Relaxed structures from a DFT study of Rh (Fm-3m); under a constant hydrostatic pressure of 8 GPa, in shear on (111) along [11-2]

They can include metastable forms, forms that only their symmetry keeps from distorting, and reference structures, such as a clean host or a free molecule. Many lattices were held, and may come from another functional.

The crystal (Rh), relaxed in r2SCAN with the lattice free, under a hydrostatic pressure of 8 GPa:
{"group": "Fm-3m", "cell": {"a": 3.767}, "sites": [["Rh", "4a", 0, 0, 0]]}

The crystal (Rh), relaxed in r2SCAN with its shear strain held at 1.4% and its other strains free, under a hydrostatic pressure of 8 GPa:
{"group": "C2/m", "cell": {"a": 4.593, "b": 2.667, "c": 2.68, "beta": 125.52}, "sites": [["Rh", "2a", 0, 0, 0]]}

The crystal (Rh), relaxed in r2SCAN with its shear strain held at 3.5% and its other strains free, under a hydrostatic pressure of 8 GPa:
{"group": "C2/m", "cell": {"a": 4.567, "b": 2.672, "c": 2.706, "beta": 125.95}, "sites": [["Rh", "2a", 0, 0, 0]]}

The crystal (Rh), relaxed in r2SCAN with its shear strain held at 7% and its other strains free, under a hydrostatic pressure of 8 GPa:
{"group": "C2/m", "cell": {"a": 4.532, "b": 2.68, "c": 2.753, "beta": 126.79}, "sites": [["Rh", "2a", 0, 0, 0]]}

The crystal (Rh), relaxed in r2SCAN with its shear strain held at 10.5% and its other strains free, under a hydrostatic pressure of 8 GPa:
{"group": "C2/m", "cell": {"a": 4.51, "b": 2.684, "c": 2.804, "beta": 127.73}, "sites": [["Rh", "2a", 0, 0, 0]]}

The crystal (Rh), relaxed in r2SCAN with its shear strain held at 17.5% and its other strains free, under a hydrostatic pressure of 8 GPa:
{"group": "C2/m", "cell": {"a": 4.508, "b": 2.674, "c": 2.922, "beta": 129.86}, "sites": [["Rh", "2a", 0, 0, 0]]}

The crystal (Rh), relaxed in r2SCAN with its shear strain held at 12.25% and its other strains free, under a hydrostatic pressure of 8 GPa:
{"group": "C2/m", "cell": {"a": 4.505, "b": 2.683, "c": 2.832, "beta": 128.24}, "sites": [["Rh", "2a", 0, 0, 0]]}

The crystal (Rh), relaxed in r2SCAN with its shear strain held at 14% and its other strains free, under a hydrostatic pressure of 8 GPa:
{"group": "C2/m", "cell": {"a": 4.504, "b": 2.681, "c": 2.861, "beta": 128.77}, "sites": [["Rh", "2a", 0, 0, 0]]}

The crystal (Rh), relaxed in PBEsol with the lattice free, under a hydrostatic pressure of 8 GPa:
{"group": "Fm-3m", "cell": {"a": 3.748}, "sites": [["Rh", "4a", 0, 0, 0]]}

The crystal (Rh), relaxed in PBEsol with its shear strain held at 1.4% and its other strains free, under a hydrostatic pressure of 8 GPa:
{"group": "C2/m", "cell": {"a": 4.571, "b": 2.654, "c": 2.667, "beta": 125.52}, "sites": [["Rh", "2a", 0, 0, 0]]}

The crystal (Rh), relaxed in PBEsol with its shear strain held at 3.5% and its other strains free, under a hydrostatic pressure of 8 GPa:
{"group": "C2/m", "cell": {"a": 4.544, "b": 2.66, "c": 2.693, "beta": 125.96}, "sites": [["Rh", "2a", 0, 0, 0]]}

The crystal (Rh), relaxed in PBEsol with its shear strain held at 7% and its other strains free, under a hydrostatic pressure of 8 GPa:
{"group": "C2/m", "cell": {"a": 4.509, "b": 2.668, "c": 2.739, "beta": 126.79}, "sites": [["Rh", "2a", 0, 0, 0]]}

The crystal (Rh), relaxed in PBEsol with its shear strain held at 10.5% and its other strains free, under a hydrostatic pressure of 8 GPa:
{"group": "C2/m", "cell": {"a": 4.487, "b": 2.673, "c": 2.79, "beta": 127.73}, "sites": [["Rh", "2a", 0, 0, 0]]}

The crystal (Rh), relaxed in PBEsol with its shear strain held at 14% and its other strains free, under a hydrostatic pressure of 8 GPa:
{"group": "C2/m", "cell": {"a": 4.477, "b": 2.672, "c": 2.845, "beta": 128.76}, "sites": [["Rh", "2a", 0, 0, 0]]}

The crystal (Rh), relaxed in PBEsol with its shear strain held at 17.5% and its other strains free, under a hydrostatic pressure of 8 GPa:
{"group": "C2/m", "cell": {"a": 4.48, "b": 2.666, "c": 2.905, "beta": 129.84}, "sites": [["Rh", "2a", 0, 0, 0]]}

The crystal (Rh), relaxed in PBEsol with its shear strain held at 21% and its other strains free, under a hydrostatic pressure of 8 GPa:
{"group": "C2/m", "cell": {"a": 4.492, "b": 2.656, "c": 2.967, "beta": 130.94}, "sites": [["Rh", "2a", 0, 0, 0]]}

The crystal (Rh), relaxed in PBEsol with its shear strain held at 12.25% and its other strains free, under a hydrostatic pressure of 8 GPa:
{"group": "C2/m", "cell": {"a": 4.48, "b": 2.673, "c": 2.817, "beta": 128.23}, "sites": [["Rh", "2a", 0, 0, 0]]}

The crystal (Rh), relaxed in PBEsol with its shear strain held at 15.71% and its other strains free, under a hydrostatic pressure of 8 GPa:
{"group": "C2/m", "cell": {"a": 4.478, "b": 2.67, "c": 2.874, "beta": 129.28}, "sites": [["Rh", "2a", 0, 0, 0]]}

The crystal (Rh), relaxed in RPBE with the lattice free, under a hydrostatic pressure of 8 GPa:
{"group": "Fm-3m", "cell": {"a": 3.814}, "sites": [["Rh", "4a", 0, 0, 0]]}

The crystal (Rh), relaxed in RPBE with its shear strain held at 1.4% and its other strains free, under a hydrostatic pressure of 8 GPa:
{"group": "C2/m", "cell": {"a": 4.651, "b": 2.701, "c": 2.714, "beta": 125.52}, "sites": [["Rh", "2a", 0, 0, 0]]}

The crystal (Rh), relaxed in RPBE with its shear strain held at 3.5% and its other strains free, under a hydrostatic pressure of 8 GPa:
{"group": "C2/m", "cell": {"a": 4.624, "b": 2.706, "c": 2.74, "beta": 125.96}, "sites": [["Rh", "2a", 0, 0, 0]]}

The crystal (Rh), relaxed in RPBE with its shear strain held at 7% and its other strains free, under a hydrostatic pressure of 8 GPa:
{"group": "C2/m", "cell": {"a": 4.589, "b": 2.714, "c": 2.788, "beta": 126.79}, "sites": [["Rh", "2a", 0, 0, 0]]}

The crystal (Rh), relaxed in RPBE with its shear strain held at 10.5% and its other strains free, under a hydrostatic pressure of 8 GPa:
{"group": "C2/m", "cell": {"a": 4.566, "b": 2.719, "c": 2.839, "beta": 127.73}, "sites": [["Rh", "2a", 0, 0, 0]]}

The crystal (Rh), relaxed in RPBE with its shear strain held at 14% and its other strains free, under a hydrostatic pressure of 8 GPa:
{"group": "C2/m", "cell": {"a": 4.559, "b": 2.717, "c": 2.897, "beta": 128.76}, "sites": [["Rh", "2a", 0, 0, 0]]}

The crystal (Rh), relaxed in RPBE with its shear strain held at 17.5% and its other strains free, under a hydrostatic pressure of 8 GPa:
{"group": "C2/m", "cell": {"a": 4.563, "b": 2.71, "c": 2.958, "beta": 129.85}, "sites": [["Rh", "2a", 0, 0, 0]]}

The crystal (Rh), relaxed in RPBE with its shear strain held at 21% and its other strains free, under a hydrostatic pressure of 8 GPa:
{"group": "C2/m", "cell": {"a": 4.575, "b": 2.7, "c": 3.022, "beta": 130.95}, "sites": [["Rh", "2a", 0, 0, 0]]}

The crystal (Rh), relaxed in RPBE with its shear strain held at 12.25% and its other strains free, under a hydrostatic pressure of 8 GPa:
{"group": "C2/m", "cell": {"a": 4.561, "b": 2.718, "c": 2.867, "beta": 128.24}, "sites": [["Rh", "2a", 0, 0, 0]]}

The crystal (Rh), relaxed in RPBE with its shear strain held at 15.4% and its other strains free, under a hydrostatic pressure of 8 GPa:
{"group": "C2/m", "cell": {"a": 4.559, "b": 2.715, "c": 2.921, "beta": 129.2}, "sites": [["Rh", "2a", 0, 0, 0]]}
